Relaxed structures from a DFT study of Al on Mo's site at the 1/2⟨111⟩ 71° mixed dislocation in Mo (Im-3m)

They can include metastable forms and reference structures, such as a clean host or a free molecule. Learned potentials proposed many of the starting structures, and made any amorphous part.

The defect in the dipole's cell (AlMo608), relaxed in PBEsol with the first 420 atoms held:
609
Lattice="37.2058 0 -0.4518 1.2365 31.0146 0.4354 0 0 8.1315" pbc="T T T"
Mo 36.503 13.11 -0.17
Mo 28.993 4.07 -0.117
Mo 36.82 4.25 -0.085
Mo 21.181 4.267 -0.144
Mo 25.13 6.333 -0.12
Mo 32.86 6.316 -0.112
Mo 17.371 6.608 -0.111
Mo 28.992 8.49 -0.117
Mo 36.648 8.634 -0.127
Mo 21.357 8.67 -0.1
Mo 32.789 10.741 -0.128
Mo 25.204 10.775 -0.101
Mo 28.992 12.929 -0.115
Mo 21.506 13.174 -0.055
Mo 13.905 9.036 0.001
Mo 17.725 11.089 -0.047
Mo 14.124 13.567 0.037
Mo 17.855 15.637 0.018
Mo 10.41 11.468 0.111
Mo 10.399 15.875 0.106
Mo 6.924 9.01 0.228
Mo 6.688 13.537 0.182
Mo 2.95 15.581 0.2
Mo 3.434 6.584 0.337
Mo 3.089 11.046 0.273
Mo 3.693 2.279 0.429
Mo 7.634 4.643 0.438
Mo 38.205 30.953 0.424
Mo 7.77 0.3 0.521
Mo 15.705 0.194 0.643
Mo 11.747 2.535 0.604
Mo 19.779 2.158 0.719
Mo 15.888 4.507 0.737
Mo 11.963 6.821 0.708
Mo 35.222 15.301 0.719
Mo 35.569 2.031 0.842
Mo 31.592 4.093 0.797
Mo 23.794 4.17 0.767
Mo 27.705 6.286 0.785
Mo 35.445 6.386 0.794
Mo 19.969 6.503 0.786
Mo 31.546 8.502 0.784
Mo 23.896 8.584 0.795
Mo 16.336 8.886 0.841
Mo 27.727 10.72 0.792
Mo 35.31 10.815 0.764
Mo 20.198 10.967 0.831
Mo 31.505 12.939 0.774
Mo 23.987 13.062 0.827
Mo 16.582 13.432 0.902
Mo 20.321 15.509 0.894
Mo 5.072 28.987 0.946
Mo 9.275 9.206 1.041
Mo 12.848 11.391 0.952
Mo 9.16 13.642 1.036
Mo 12.898 15.846 0.98
Mo 16.654 17.957 0.961
Mo 9.136 18.08 1.014
Mo 5.331 20.204 1.024
Mo 12.914 20.298 0.997
Mo 16.745 22.435 0.993
Mo 9.094 22.517 1.004
Mo 5.196 24.632 0.994
Mo 12.935 24.733 1.003
Mo 16.847 26.849 1.021
Mo 9.049 26.926 0.991
Mo 12.955 29.146 1.013
Mo 5.542 11.198 1.137
Mo 5.418 15.718 1.07
Mo 1.664 17.777 1.082
Mo 6.079 6.699 1.244
Mo 1.978 8.735 1.219
Mo 1.771 13.242 1.159
Mo 2.253 4.361 1.279
Mo 2.436 0.066 1.365
Mo 6.379 2.417 1.367
Mo 10.411 0.344 1.469
Mo 10.405 4.759 1.465
Mo 18.37 0.067 1.57
Mo 14.434 2.425 1.569
Mo 37.691 15.438 1.589
Mo 26.396 4.1 1.68
Mo 34.199 4.157 1.712
Mo 18.549 4.379 1.656
Mo 30.28 6.28 1.691
Mo 22.553 6.41 1.687
Mo 14.726 6.717 1.691
Mo 26.442 8.519 1.693
Mo 34.1 8.553 1.686
Mo 18.83 8.77 1.719
Mo 30.258 10.707 1.687
Mo 22.694 10.862 1.719
Mo 26.483 12.975 1.71
Mo 34.012 13.005 1.66
Mo 15.277 11.234 1.798
Mo 19.039 13.299 1.776
Mo 19.135 17.845 1.843
Mo 11.562 9.219 1.891
Mo 11.65 13.653 1.893
Mo 7.902 15.827 1.942
Mo 15.384 15.757 1.855
Mo 11.649 18.09 1.903
Mo 15.437 20.244 1.889
Mo 7.852 20.278 1.916
Mo 3.993 22.384 1.915
Mo 11.648 22.529 1.905
Mo 7.78 24.703 1.9
Mo 15.511 24.686 1.909
Mo 3.821 26.769 1.873
Mo 11.648 26.949 1.905
Mo 7.714 29.086 1.871
Mo 15.577 29.082 1.937
Mo 7.973 11.368 1.982
Mo 4.231 13.387 2.03
Mo 4.138 17.908 1.959
Mo 0.83 6.478 2.149
Mo 4.482 8.855 2.097
Mo 0.609 10.919 2.105
Mo 1.02 2.149 2.216
Mo 4.919 4.491 2.198
Mo 8.834 6.815 2.218
Mo 5.109 0.192 2.293
Mo 9.07 2.532 2.331
Mo 13.05 0.301 2.416
Mo 17.114 2.289 2.507
Mo 13.177 4.653 2.495
Mo 36.503 13.11 2.54
Mo 28.993 4.07 2.593
Mo 36.82 4.25 2.625
Mo 21.181 4.267 2.567
Mo 25.13 6.333 2.59
Mo 32.86 6.316 2.599
Mo 17.371 6.608 2.6
Mo 28.992 8.49 2.594
Mo 36.648 8.634 2.584
Mo 21.357 8.67 2.61
Mo 32.789 10.741 2.583
Mo 25.204 10.775 2.61
Mo 28.992 12.929 2.596
Mo 13.905 9.036 2.712
Mo 17.725 11.089 2.663
Mo 21.506 13.174 2.656
Mo 14.124 13.567 2.748
Mo 17.855 15.637 2.729
Mo 2.414 28.87 2.735
Mo 10.41 11.467 2.822
Mo 10.399 15.875 2.816
Mo 6.629 18.014 2.839
Mo 14.158 18.044 2.789
Mo 2.826 20.1 2.846
Mo 17.947 20.157 2.78
Mo 10.383 20.311 2.812
Mo 6.541 22.465 2.813
Mo 14.199 22.5 2.805
Mo 2.604 24.541 2.802
Mo 10.36 24.739 2.807
Mo 6.441 26.862 2.786
Mo 14.244 26.919 2.819
Mo 10.339 29.147 2.796
Mo 6.924 9.01 2.939
Mo 6.688 13.537 2.893
Mo 2.95 15.581 2.911
Mo 18.212 28.98 2.86
Mo 3.434 6.584 3.047
Mo 3.089 11.046 2.983
Mo 3.693 2.279 3.139
Mo 7.634 4.643 3.148
Mo 38.205 30.953 3.135
Mo 7.77 0.3 3.232
Mo 11.747 2.535 3.315
Mo 15.705 0.194 3.353
Mo 19.779 2.158 3.43
Mo 15.888 4.507 3.448
Mo 11.963 6.821 3.419
Mo 35.222 15.301 3.429
Mo 31.592 4.093 3.508
Mo 23.794 4.17 3.477
Mo 27.705 6.286 3.495
Mo 35.445 6.386 3.505
Mo 19.969 6.503 3.497
Mo 31.546 8.502 3.495
Mo 23.896 8.584 3.505
Mo 27.727 10.72 3.502
Mo 35.31 10.815 3.475
Mo 20.198 10.967 3.542
Mo 31.505 12.939 3.485
Mo 23.987 13.062 3.537
Mo 35.569 2.031 3.553
Mo 16.336 8.886 3.552
Mo 16.582 13.432 3.612
Mo 20.321 15.509 3.605
Mo 12.848 11.391 3.662
Mo 9.16 13.642 3.746
Mo 12.898 15.846 3.691
Mo 16.654 17.957 3.672
Mo 9.136 18.08 3.725
Mo 5.331 20.204 3.735
Mo 12.914 20.298 3.707
Mo 16.745 22.435 3.704
Mo 9.094 22.517 3.714
Mo 5.196 24.632 3.704
Mo 12.935 24.733 3.714
Mo 16.847 26.849 3.732
Mo 9.049 26.926 3.701
Mo 5.072 28.987 3.657
Mo 12.955 29.146 3.724
Mo 9.274 9.205 3.752
Mo 5.542 11.198 3.848
Mo 5.418 15.718 3.78
Mo 1.664 17.777 3.792
Mo 1.978 8.735 3.929
Mo 1.771 13.242 3.869
Mo 2.253 4.361 3.99
Mo 6.079 6.699 3.954
Mo 2.436 0.066 4.075
Mo 6.379 2.417 4.078
Mo 10.411 0.344 4.179
Mo 10.405 4.759 4.176
Mo 18.37 0.067 4.28
Mo 14.434 2.425 4.279
Mo 37.691 15.438 4.299
Mo 26.396 4.1 4.39
Mo 34.199 4.157 4.423
Mo 18.549 4.379 4.367
Mo 30.28 6.28 4.402
Mo 22.553 6.41 4.398
Mo 14.726 6.717 4.402
Mo 26.442 8.519 4.404
Mo 34.1 8.553 4.396
Mo 18.83 8.77 4.429
Mo 30.258 10.707 4.397
Mo 22.694 10.862 4.429
Mo 26.483 12.975 4.42
Mo 34.012 13.005 4.37
Mo 15.277 11.234 4.509
Mo 19.039 13.299 4.487
Mo 11.562 9.219 4.602
Mo 11.65 13.653 4.603
Mo 15.384 15.757 4.565
Mo 19.135 17.845 4.553
Mo 11.649 18.09 4.613
Mo 15.437 20.244 4.6
Mo 7.852 20.278 4.627
Mo 3.993 22.384 4.626
Mo 11.648 22.529 4.616
Mo 7.78 24.703 4.61
Mo 15.511 24.686 4.619
Mo 3.821 26.769 4.584
Mo 11.648 26.949 4.616
Mo 7.714 29.086 4.581
Mo 15.577 29.082 4.647
Mo 7.973 11.368 4.693
Mo 4.231 13.387 4.741
Mo 7.902 15.827 4.653
Mo 4.138 17.908 4.669
Mo 4.482 8.855 4.808
Mo 0.609 10.919 4.816
Mo 1.02 2.149 4.926
Mo 4.919 4.491 4.909
Mo 0.83 6.478 4.86
Mo 8.834 6.815 4.928
Mo 5.109 0.192 5.004
Mo 9.07 2.532 5.041
Mo 13.05 0.301 5.126
Mo 17.114 2.289 5.218
Mo 13.177 4.653 5.205
Mo 28.993 4.07 5.304
Mo 36.82 4.25 5.336
Mo 21.181 4.267 5.277
Mo 25.13 6.333 5.301
Mo 32.86 6.316 5.309
Mo 17.371 6.608 5.31
Mo 28.992 8.49 5.304
Mo 36.648 8.634 5.294
Mo 21.357 8.67 5.321
Mo 32.788 10.741 5.293
Mo 25.204 10.775 5.32
Mo 28.992 12.929 5.307
Mo 36.503 13.11 5.251
Mo 13.905 9.036 5.422
Mo 17.725 11.089 5.374
Mo 21.506 13.174 5.366
Mo 17.855 15.637 5.439
Mo 2.414 28.87 5.445
Mo 10.41 11.467 5.532
Mo 14.124 13.567 5.459
Mo 10.399 15.875 5.527
Mo 14.158 18.044 5.5
Mo 17.947 20.157 5.49
Mo 10.383 20.311 5.522
Mo 6.541 22.465 5.524
Mo 14.199 22.5 5.516
Mo 2.604 24.541 5.512
Mo 10.36 24.739 5.518
Mo 6.441 26.862 5.497
Mo 14.244 26.919 5.529
Mo 10.339 29.147 5.507
Mo 6.924 9.01 5.649
Mo 6.688 13.537 5.603
Mo 2.95 15.581 5.621
Mo 6.629 18.014 5.55
Mo 2.826 20.1 5.556
Mo 18.212 28.98 5.57
Mo 3.089 11.046 5.694
Mo 3.693 2.279 5.85
Mo 3.434 6.584 5.758
Mo 38.205 30.953 5.845
Mo 7.77 0.3 5.942
Mo 7.634 4.642 5.859
Mo 11.747 2.535 6.025
Mo 15.705 0.194 6.064
Mo 19.779 2.158 6.14
Mo 11.963 6.821 6.129
Mo 35.222 15.301 6.14
Mo 31.592 4.093 6.218
Mo 23.794 4.17 6.188
Mo 15.888 4.507 6.158
Mo 27.705 6.286 6.206
Mo 35.445 6.386 6.215
Mo 19.969 6.503 6.207
Mo 31.546 8.502 6.205
Mo 23.896 8.584 6.216
Mo 27.727 10.72 6.213
Mo 35.31 10.815 6.185
Mo 31.505 12.939 6.195
Mo 23.987 13.062 6.248
Mo 35.569 2.031 6.263
Mo 16.336 8.886 6.262
Mo 20.198 10.967 6.252
Mo 16.582 13.432 6.323
Mo 20.321 15.509 6.315
Mo 12.848 11.39 6.373
Mo 12.898 15.846 6.401
Mo 16.654 17.957 6.382
Mo 9.136 18.08 6.435
Mo 5.331 20.204 6.445
Mo 12.914 20.298 6.418
Mo 16.745 22.435 6.415
Mo 9.094 22.517 6.425
Mo 5.196 24.632 6.415
Mo 12.935 24.733 6.424
Mo 16.847 26.849 6.442
Mo 9.049 26.926 6.412
Mo 5.072 28.987 6.367
Mo 12.955 29.146 6.434
Mo 9.274 9.206 6.463
Mo 9.16 13.642 6.457
Mo 5.418 15.718 6.491
Mo 1.664 17.777 6.503
Mo 1.978 8.735 6.64
Mo 5.542 11.198 6.558
Mo 1.771 13.242 6.58
Mo 2.253 4.361 6.7
Mo 6.079 6.699 6.665
Mo 2.436 0.066 6.786
Mo 6.379 2.417 6.789
Mo 10.411 0.344 6.89
Mo 10.405 4.758 6.887
Mo 18.37 0.067 6.991
Mo 14.434 2.425 6.99
Mo 37.691 15.438 7.009
Mo 26.396 4.1 7.101
Mo 34.199 4.157 7.134
Mo 18.549 4.379 7.078
Mo 30.28 6.28 7.113
Mo 22.553 6.41 7.109
Mo 14.726 6.717 7.113
Mo 26.442 8.519 7.115
Mo 34.1 8.553 7.107
Mo 18.83 8.77 7.14
Mo 30.258 10.707 7.108
Mo 22.694 10.862 7.14
Mo 26.483 12.975 7.131
Mo 34.012 13.005 7.081
Mo 15.277 11.234 7.22
Mo 19.039 13.299 7.198
Mo 11.562 9.219 7.313
Mo 11.65 13.653 7.314
Mo 15.384 15.757 7.276
Mo 19.135 17.845 7.264
Mo 11.649 18.09 7.324
Mo 15.437 20.244 7.311
Mo 7.852 20.278 7.338
Mo 3.993 22.384 7.337
Mo 11.648 22.529 7.327
Mo 7.78 24.703 7.321
Mo 15.511 24.686 7.33
Mo 3.821 26.769 7.295
Mo 11.648 26.949 7.327
Mo 7.714 29.086 7.292
Mo 7.973 11.368 7.404
Mo 7.902 15.827 7.364
Mo 4.138 17.908 7.38
Mo 15.577 29.082 7.358
Mo 4.482 8.855 7.519
Mo 0.609 10.919 7.527
Mo 4.231 13.387 7.452
Mo 1.02 2.149 7.637
Mo 4.919 4.491 7.62
Mo 0.83 6.478 7.571
Mo 8.834 6.815 7.639
Mo 5.109 0.192 7.715
Mo 13.05 0.301 7.837
Mo 9.07 2.532 7.752
Mo 17.114 2.289 7.929
Mo 13.177 4.653 7.916
Mo 14.158 18.044 8.211
Mo 17.947 20.157 8.201
Mo 10.383 20.311 8.233
Mo 6.541 22.465 8.235
Mo 14.199 22.5 8.227
Mo 2.604 24.541 8.223
Mo 10.36 24.739 8.229
Mo 6.441 26.862 8.208
Mo 14.244 26.919 8.24
Mo 2.414 28.87 8.156
Mo 10.339 29.147 8.218
Mo 6.629 18.014 8.261
Mo 2.826 20.1 8.267
Mo 18.212 28.98 8.281
Mo 32.738 15.194 -0.156
Mo 25.064 1.935 -0.146
Mo 32.928 1.936 -0.08
Mo 25.258 15.261 -0.068
Mo 21.601 17.717 0.01
Mo 25.357 19.771 -0.016
Mo 21.806 22.247 0.068
Mo 25.895 24.285 0.098
Mo 22.096 26.638 0.136
Mo 26.214 28.583 0.226
Mo 22.274 30.949 0.221
Mo 30.288 26.31 0.311
Mo 30.232 30.672 0.327
Mo 34.266 28.606 0.425
Mo 34.574 24.319 0.544
Mo 35.096 19.822 0.648
Mo 31.477 17.384 0.749
Mo 31.364 21.808 0.727
Mo 27.685 1.872 0.778
Mo 27.743 15.173 0.806
Mo 27.793 19.638 0.825
Mo 24.059 17.583 0.885
Mo 24.291 22.12 0.942
Mo 20.441 20.051 0.956
Mo 1.457 22.283 1.021
Mo 20.674 24.516 1.002
Mo 1.184 26.658 0.962
Al 28.761 24.211 1.132
Mo 24.756 26.505 1.056
Mo 20.864 28.86 1.071
Mo 28.899 28.485 1.199
Mo 24.939 30.819 1.152
Mo 32.872 30.72 1.27
Mo 33.023 26.384 1.36
Mo 36.951 28.742 1.361
Mo 37.551 19.973 1.514
Mo 37.208 24.435 1.452
Mo 22.428 2.039 1.641
Mo 33.95 17.485 1.603
Mo 33.713 22.01 1.552
Mo 30.301 1.873 1.704
Mo 30.241 15.146 1.68
Mo 26.517 17.453 1.746
Mo 30.223 19.568 1.673
Mo 22.785 15.38 1.768
Mo 22.912 19.925 1.833
Mo 26.716 21.976 1.774
Mo 19.283 22.349 1.888
Mo 23.264 24.406 1.906
Mo 19.461 26.753 1.933
Mo 23.533 28.725 1.997
Mo 27.453 26.388 2.057
Mo 27.592 30.712 2.089
Mo 31.582 28.494 2.182
Mo 35.534 30.828 2.208
Mo 31.839 24.207 2.292
Mo 35.728 26.531 2.302
Mo 36.157 22.164 2.399
Mo 36.409 17.632 2.468
Mo 32.664 19.652 2.511
Mo 25.065 1.935 2.564
Mo 32.927 1.934 2.629
Mo 32.737 15.196 2.555
Mo 25.258 15.262 2.642
Mo 28.991 17.369 2.6
Mo 29.072 21.864 2.573
Mo 21.601 17.718 2.721
Mo 25.365 19.788 2.693
Mo 21.806 22.247 2.78
Mo 25.925 24.297 2.81
Mo 18.089 24.609 2.812
Mo 22.095 26.638 2.846
Mo 26.208 28.59 2.941
Mo 22.273 30.951 2.931
Mo 30.237 26.255 3.034
Mo 30.232 30.673 3.038
Mo 34.265 28.607 3.137
Mo 34.563 24.323 3.252
Mo 35.095 19.822 3.359
Mo 31.361 21.819 3.446
Mo 27.685 1.871 3.489
Mo 27.743 15.174 3.516
Mo 31.479 17.381 3.458
Mo 27.795 19.629 3.537
Mo 24.058 17.582 3.594
Mo 20.441 20.051 3.667
Mo 24.295 22.126 3.657
Mo 1.456 22.283 3.731
Mo 20.671 24.517 3.714
Mo 1.184 26.657 3.672
Mo 24.756 26.501 3.771
Mo 20.866 28.859 3.783
Mo 28.68 24.207 3.855
Mo 28.901 28.48 3.911
Mo 24.937 30.823 3.865
Mo 32.874 30.723 3.982
Mo 33.022 26.384 4.071
Mo 36.95 28.741 4.072
Mo 37.55 19.973 4.225
Mo 37.208 24.435 4.163
Mo 33.951 17.485 4.314
Mo 33.712 22.011 4.262
Mo 30.301 1.876 4.414
Mo 22.431 2.034 4.351
Mo 30.241 15.146 4.391
Mo 30.225 19.565 4.374
Mo 22.786 15.38 4.479
Mo 26.517 17.451 4.455
Mo 22.913 19.925 4.541
Mo 26.722 21.974 4.482
Mo 19.282 22.348 4.599
Mo 23.274 24.407 4.61
Mo 19.46 26.753 4.643
Mo 27.465 26.363 4.749
Mo 23.533 28.727 4.706
Mo 27.592 30.711 4.8
Mo 31.57 28.48 4.885
Mo 35.537 30.829 4.917
Mo 31.836 24.205 4.993
Mo 35.725 26.529 5.011
Mo 36.157 22.164 5.11
Mo 36.409 17.632 5.178
Mo 32.662 19.656 5.223
Mo 25.065 1.936 5.277
Mo 32.926 1.932 5.342
Mo 32.738 15.194 5.266
Mo 28.993 17.366 5.312
Mo 29.064 21.775 5.299
Mo 25.257 15.259 5.353
Mo 21.6 17.718 5.432
Mo 25.362 19.777 5.402
Mo 21.804 22.249 5.49
Mo 25.913 24.293 5.531
Mo 18.088 24.609 5.523
Mo 22.097 26.636 5.558
Mo 22.271 30.951 5.643
Mo 26.222 28.571 5.658
Mo 30.253 26.26 5.753
Mo 34.265 28.608 5.849
Mo 30.234 30.671 5.75
Mo 34.564 24.32 5.969
Mo 35.095 19.821 6.069
Mo 27.685 1.871 6.199
Mo 27.743 15.174 6.226
Mo 31.479 17.381 6.168
Mo 27.789 19.624 6.25
Mo 31.355 21.831 6.16
Mo 24.058 17.58 6.304
Mo 20.441 20.051 6.377
Mo 24.294 22.122 6.361
Mo 1.457 22.283 6.442
Mo 20.67 24.516 6.423
Mo 1.185 26.657 6.383
Mo 28.706 24.173 6.501
Mo 24.757 26.506 6.478
Mo 20.864 28.859 6.492
Mo 28.895 28.483 6.616
Mo 24.94 30.819 6.573
Mo 32.877 30.726 6.688
Mo 33.023 26.378 6.777
Mo 36.95 28.741 6.781
Mo 37.55 19.973 6.935
Mo 37.209 24.435 6.872
Mo 33.951 17.484 7.025
Mo 33.714 22.011 6.971
Mo 30.301 1.874 7.126
Mo 22.43 2.036 7.062
Mo 30.241 15.146 7.102
Mo 30.224 19.557 7.091
Mo 22.785 15.38 7.19
Mo 26.517 17.449 7.167
Mo 26.708 21.961 7.187
Mo 22.912 19.923 7.252
Mo 19.283 22.349 7.31
Mo 23.276 24.409 7.326
Mo 19.461 26.752 7.354
Mo 23.533 28.726 7.417
Mo 27.505 26.313 7.476
Mo 27.593 30.711 7.511
Mo 31.579 28.489 7.6
Mo 35.536 30.83 7.629
Mo 31.819 24.207 7.716
Mo 35.727 26.531 7.723
Mo 36.159 22.163 7.82
Mo 36.409 17.632 7.889
Mo 32.661 19.657 7.931
Mo 28.99 17.368 8.024
Mo 29.049 21.829 8.011
Mo 18.088 24.61 8.234
